Relaxed structures: Cu3PAs

In Cu3PAs, every As atom was replaced by Sb or Bi. Each began in the structure of Cu3PAs, and the atoms and the lattice relaxed within its symmetry.

Cu3PAs (P-6m2), unstable to distortion according to a learned potential, relaxed in PBEsol (GPAW):
{"group": "P-6m2", "cell": {"a": 3.802, "c": 6.758}, "sites": [["As", "1e", "2/3", "1/3", 0], ["Cu", "1f", "2/3", "1/3", 0.5], ["Cu", "2g", 0, 0, 0.1753], ["P", "1b", 0, 0, 0.5]]}

Cu3PBi (P-6m2), unstable to distortion according to a learned potential, relaxed in PBEsol (GPAW):
{"group": "P-6m2", "cell": {"a": 4.096, "c": 6.681}, "sites": [["Bi", "1e", "2/3", "1/3", 0], ["Cu", "1f", "2/3", "1/3", 0.5], ["Cu", "2g", 0, 0, 0.1809], ["P", "1b", 0, 0, 0.5]]}

Cu3PSb (P-6m2), held on the lattice of Cu3PAs, relaxed in PBEsol (GPAW):
{"group": "P-6m2", "cell": {"a": 3.802, "c": 6.758}, "sites": [["Cu", "1f", "2/3", "1/3", 0.5], ["Cu", "2g", 0, 0, 0.1835], ["P", "1b", 0, 0, 0.5], ["Sb", "1e", "2/3", "1/3", 0]]}
